Relaxed point defects in KNaTa2O6 (Fm-3m)

Each is one defect in a periodic cell, named by the atoms that it adds and removes. Nearby atoms may have rearranged, and its site needn't be the most stable one. Unless it was free, the lattice is the bulk crystal's, which may come from another functional.

One Na vacancy (K13Na12O78Ta26, charge -1), relaxed in r2SCAN:
129
Lattice="11.9037 0 -3.9679 3.9679 -11.9037 0 0 3.9679 -11.9037" pbc="T T T"
O 13.885 -7.936 -13.885
Ta 9.925 -5.954 -13.876
O 11.908 -5.955 -13.89
Ta 13.898 -5.952 -13.887
O 9.92 -3.971 -13.88
O 13.888 -3.968 -13.883
O 7.936 -1.987 -13.885
Ta 9.923 -1.986 -13.884
O 11.908 -1.985 -13.886
O 9.917 0 -13.891
O 7.933 1.979 -13.886
Ta 9.917 1.983 -13.895
O 11.901 1.981 -13.883
O 5.952 3.965 -13.886
Na 7.938 -7.934 -11.899
K 11.902 -7.937 -11.898
O 5.943 -5.959 -11.902
O 9.929 -5.96 -11.903
O 13.891 -5.952 -11.904
Na 3.972 -3.969 -11.9
K 7.938 -3.969 -11.892
Na 11.904 -3.971 -11.898
O 5.944 -1.981 -11.907
O 9.928 -1.98 -11.907
K 3.97 -0.005 -11.9
Na 7.936 -0.01 -11.898
K 11.902 -0.006 -11.899
O 1.984 1.979 -11.899
O 5.95 1.983 -11.906
O 9.919 1.984 -11.906
K -0.001 3.966 -11.901
O 7.936 -5.996 -9.961
O 5.916 -3.968 -9.955
O 9.959 -3.971 -9.959
O 7.938 -1.943 -9.96
O 5.942 -7.938 -9.921
O 9.927 -7.941 -9.921
O 13.887 -7.942 -9.919
O 3.966 -5.957 -9.925
O 11.907 -5.96 -9.922
Ta 13.888 -5.958 -9.918
Ta 5.97 -5.94 -9.9
Ta 9.912 -5.948 -9.9
Ta 1.992 -1.982 -9.918
O 3.965 -1.981 -9.927
Ta 5.966 -1.999 -9.906
Ta 9.91 -2.005 -9.906
O 11.909 -1.981 -9.924
O 1.981 0.002 -9.918
O 5.944 0.004 -9.925
O 9.929 0 -9.924
Ta 1.983 1.991 -9.916
O 3.965 1.987 -9.915
Ta 5.951 1.98 -9.92
O 7.936 1.975 -9.918
Ta 9.92 1.972 -9.922
O 13.885 -9.924 -7.936
Na 3.968 -7.934 -7.933
K 7.938 -7.929 -7.931
Na 11.9 -7.94 -7.932
O 5.913 -5.993 -7.931
O 9.954 -5.99 -7.932
O 13.882 -5.955 -7.933
K 3.977 -3.97 -7.932
K 11.894 -3.973 -7.935
O 1.99 -1.986 -7.935
O 5.911 -1.945 -7.936
O 9.96 -1.949 -7.936
Na 3.971 -0.004 -7.933
K 7.934 -0.013 -7.934
Na 11.9 -0.006 -7.935
O 1.986 1.983 -7.931
O 5.952 1.98 -7.933
O 11.906 -9.927 -5.952
Ta 13.888 -9.932 -5.951
Ta 5.961 -5.939 -5.958
Ta 9.904 -5.945 -5.958
Ta 5.959 -1.997 -5.962
Ta 9.9 -2.003 -5.965
Ta 5.951 -9.914 -5.945
O 7.935 -9.917 -5.949
Ta 9.92 -9.922 -5.946
O 5.945 -7.94 -5.943
O 9.926 -7.943 -5.944
O 13.891 -7.943 -5.95
O 3.963 -5.96 -5.944
O 7.934 -5.994 -5.906
O 11.905 -5.964 -5.945
Ta 13.878 -5.96 -5.95
O 1.984 -3.971 -5.949
O 5.911 -3.969 -5.912
O 9.961 -3.973 -5.907
Ta 1.983 -1.984 -5.949
O 3.965 -1.98 -5.943
O 11.905 -1.98 -5.942
O 7.935 -1.949 -5.912
O 1.984 0.001 -5.949
O 5.946 0.001 -5.943
O 9.927 -0.002 -5.945
O 0 1.983 -5.95
O 5.952 -9.925 -3.962
O 9.921 -9.921 -3.961
O 13.888 -9.919 -3.968
K 3.969 -7.935 -3.968
Na 7.936 -7.933 -3.966
K 11.9 -7.936 -3.967
O 5.943 -5.959 -3.961
O 9.926 -5.961 -3.962
O 13.886 -5.954 -3.966
Na 3.967 -3.972 -3.967
K 7.933 -3.973 -3.974
Na 11.9 -3.972 -3.969
O 1.979 -1.989 -3.963
O 5.945 -1.981 -3.965
O 9.923 -1.979 -3.965
K 3.969 -0.004 -3.968
Na 7.935 -0.002 -3.97
O 3.969 -9.922 -1.986
Ta 5.954 -9.923 -1.972
O 7.938 -9.92 -1.979
O 5.954 -7.94 -1.979
O 3.963 -5.955 -1.982
Ta 5.948 -5.955 -1.981
O 1.981 -3.973 -1.984
O 5.951 -3.969 -1.986
Ta 1.973 -1.988 -1.981
O 3.964 -1.986 -1.978
Ta 5.946 -1.986 -1.989
O 1.988 -0.004 -1.981

One K vacancy (K12Na13O78Ta26, charge -1), relaxed in r2SCAN:
129
Lattice="11.9037 0 -3.9679 3.9679 -11.9037 0 0 3.9679 -11.9037" pbc="T T T"
O 13.875 -7.937 -13.861
Ta 9.914 -5.953 -13.888
O 11.898 -5.958 -13.891
Ta 13.901 -5.973 -13.911
O 9.917 -3.967 -13.886
O 13.88 -3.97 -13.888
Ta 9.916 -1.977 -13.882
O 11.899 -1.983 -13.887
O 9.915 -0.001 -13.889
O 7.932 1.984 -13.887
Ta 9.929 2.004 -13.904
O 11.899 1.956 -13.879
Na 7.919 -7.941 -11.907
K 11.898 -7.94 -11.906
O 9.915 -5.956 -11.901
O 13.88 -5.952 -11.904
O 5.96 -5.934 -11.907
Na 3.961 -3.985 -11.906
K 7.932 -3.974 -11.907
Na 11.907 -3.979 -11.914
O 5.948 -1.989 -11.907
O 9.918 -1.987 -11.9
K 3.963 -0.004 -11.905
Na 7.939 0.006 -11.912
K 11.901 -0.001 -11.903
O 2.001 1.964 -11.902
O 5.944 1.981 -11.904
O 9.916 1.979 -11.903
O 5.96 -7.94 -9.907
O 9.914 -7.94 -9.919
O 13.882 -7.937 -9.923
Ta 5.923 -5.98 -9.944
O 7.927 -5.956 -9.92
Ta 9.904 -5.957 -9.919
O 11.894 -5.956 -9.917
Ta 13.877 -5.954 -9.93
O 3.96 -5.932 -9.905
O 5.953 -3.973 -9.919
O 9.917 -3.973 -9.919
O 13.883 -3.97 -9.918
Ta 1.981 -1.988 -9.917
O 3.966 -1.99 -9.922
Ta 5.949 -1.999 -9.923
O 7.934 -1.986 -9.922
Ta 9.918 -1.988 -9.908
O 11.902 -1.987 -9.919
O 1.984 -0.005 -9.919
O 5.95 -0.007 -9.922
O 9.918 -0.005 -9.917
Ta 1.953 1.997 -9.937
O 3.964 1.98 -9.917
Ta 5.936 1.976 -9.921
O 7.928 1.98 -9.922
Ta 9.911 1.981 -9.92
O 11.898 1.982 -9.918
O 13.881 -9.92 -7.938
Na 3.96 -7.942 -7.947
K 7.927 -7.941 -7.937
Na 11.908 -7.948 -7.928
O 5.944 -5.956 -7.939
O 9.913 -5.954 -7.933
O 13.882 -5.955 -7.939
K 3.961 -3.97 -7.938
Na 7.93 -3.97 -7.935
K 11.901 -3.971 -7.932
O 1.981 -1.987 -7.932
O 5.947 -1.984 -7.938
O 9.917 -1.987 -7.932
Na 3.955 0.006 -7.944
K 7.933 -0.001 -7.938
Na 11.902 0.001 -7.923
O 1.976 1.984 -7.936
O 5.949 1.982 -7.936
Ta 5.949 -9.921 -5.952
O 7.935 -9.921 -5.955
Ta 9.924 -9.917 -5.952
O 11.902 -9.919 -5.952
O 5.945 -7.936 -5.953
O 9.914 -7.933 -5.95
O 13.886 -7.937 -5.951
O 3.96 -5.954 -5.952
Ta 5.944 -5.953 -5.963
O 7.93 -5.952 -5.951
Ta 13.883 -5.956 -5.955
O 5.944 -3.969 -5.954
O 3.967 -1.984 -5.953
Ta 5.959 -1.984 -5.954
O 7.933 -1.988 -5.958
O 11.9 -1.998 -5.964
O 1.981 -0.003 -5.952
O 5.95 0.001 -5.952
O 9.896 0.001 -5.972
Ta 13.903 -9.942 -5.935
O 11.897 -5.954 -5.95
Ta 9.915 -5.944 -5.949
O 9.918 -3.966 -5.945
Ta 1.985 -1.986 -5.942
Ta 9.94 -1.965 -5.927
O 5.951 -9.922 -3.972
O 9.917 -9.921 -3.97
O 13.869 -9.91 -3.971
K 3.961 -7.941 -3.968
Na 7.923 -7.947 -3.958
K 11.902 -7.939 -3.965
O 5.946 -5.953 -3.973
O 9.916 -5.954 -3.965
O 13.884 -5.955 -3.968
Na 3.956 -3.964 -3.96
K 7.93 -3.969 -3.966
Na 11.905 -3.959 -3.965
O 1.98 -1.985 -3.966
O 5.951 -1.985 -3.971
O 9.89 -1.993 -3.966
K 3.965 0 -3.967
Na 7.943 -0.001 -3.966
O 3.968 -9.911 -2.008
Ta 5.927 -9.948 -1.967
O 7.935 -9.921 -1.984
O 5.948 -7.939 -1.988
O 3.964 -5.955 -1.985
Ta 5.948 -5.965 -1.99
O 7.932 -5.955 -1.984
O 1.977 -3.971 -1.983
O 5.95 -3.973 -1.986
Ta 1.963 -1.972 -1.961
O 3.965 -1.99 -1.988
Ta 5.946 -1.99 -1.985
O 2.004 -0.005 -1.998
O 5.946 -0.004 -1.985
